Relaxed crystal structures

PrGaSi (I41md), relaxed in r2SCAN:
{"group": "I4_1md", "cell": {"a": 4.251, "c": 14.283}, "sites": [["Pr", "4a", 0, 0, 0], ["Ga", "4a", 0, 0, 0.4167], ["Si", "4a", 0, 0, 0.5837]]}

AcAlSi (P-6m2), relaxed in r2SCAN:
{"group": "P-6m2", "cell": {"a": 4.282, "c": 4.754}, "sites": [["Ac", "1a", 0, 0, 0], ["Al", "1d", "1/3", "2/3", 0.5], ["Si", "1f", "2/3", "1/3", 0.5]]}

AcInSi (P-6m2), relaxed in r2SCAN:
{"group": "P-6m2", "cell": {"a": 4.549, "c": 4.636}, "sites": [["Ac", "1a", 0, 0, 0], ["In", "1d", "1/3", "2/3", 0.5], ["Si", "1f", "2/3", "1/3", 0.5]]}

AcGaSi (P-6m2), relaxed in r2SCAN:
{"group": "P-6m2", "cell": {"a": 4.23, "c": 4.734}, "sites": [["Ac", "1a", 0, 0, 0], ["Ga", "1d", "1/3", "2/3", 0.5], ["Si", "1f", "2/3", "1/3", 0.5]]}

AcGaSi (Cmcm), relaxed in r2SCAN:
{"group": "Cmcm", "cell": {"a": 9.409, "b": 8.447, "c": 7.398}, "sites": [["Ac", "8g", 0.2461, 0.3752, 0.25], ["Ga", "8f", 0, 0.1262, 0.083], ["Si", "8f", 0, 0.6225, 0.0844]]}

AcGaSi (Pmma), relaxed in r2SCAN:
{"group": "Pmma", "cell": {"a": 4.32, "b": 4.694, "c": 7.245}, "sites": [["Ac", "2e", 0.25, 0, 0.7436], ["Ga", "2f", 0.25, 0.5, 0.0845], ["Si", "2f", 0.25, 0.5, 0.4241]]}

AcGaSi (P213), relaxed in r2SCAN:
{"group": "P2_13", "cell": {"a": 6.737}, "sites": [["Ac", "4a", 0.1027, 0.1027, 0.1027], ["Ga", "4a", 0.4332, 0.4332, 0.4332], ["Si", "4a", 0.8255, 0.8255, 0.8255]]}

AcGaSi (I41md), relaxed in r2SCAN:
{"group": "I4_1md", "cell": {"a": 4.508, "c": 14.574}, "sites": [["Ac", "4a", 0, 0, 0], ["Ga", "4a", 0, 0, 0.4177], ["Si", "4a", 0, 0, 0.5845]]}

AcInSi (Imma), relaxed in r2SCAN:
{"group": "Imma", "cell": {"a": 4.556, "b": 4.749, "c": 15.344}, "sites": [["Ac", "4e", 0, 0.25, 0.6363], ["In", "4e", 0, 0.25, 0.0466], ["Si", "4e", 0, 0.25, 0.2164]]}

AcTlSi (Imma), relaxed in r2SCAN:
{"group": "Imma", "cell": {"a": 4.543, "b": 4.799, "c": 15.552}, "sites": [["Ac", "4e", 0, 0.25, 0.6373], ["Tl", "4e", 0, 0.25, 0.0489], ["Si", "4e", 0, 0.25, 0.2188]]}

AcAlSi (Imma), relaxed in r2SCAN:
{"group": "Imma", "cell": {"a": 4.478, "b": 4.607, "c": 14.782}, "sites": [["Ac", "4e", 0, 0.25, 0.6308], ["Al", "4e", 0, 0.25, 0.043], ["Si", "4e", 0, 0.25, 0.2104]]}

AcAlSi (C2/m), relaxed in r2SCAN:
{"group": "C2/m", "cell": {"a": 15.464, "b": 4.488, "c": 9.07, "beta": 106.77}, "sites": [["Ac", "4i", 0.3776, 0, 0.0597], ["Ac", "4i", 0.3727, 0, 0.5639], ["Al", "4i", 0.0427, 0, 0.649], ["Al", "4i", 0.2072, 0, 0.2283], ["Si", "4i", 0.0407, 0, 0.1442], ["Si", "4i", 0.21, 0, 0.7358]]}
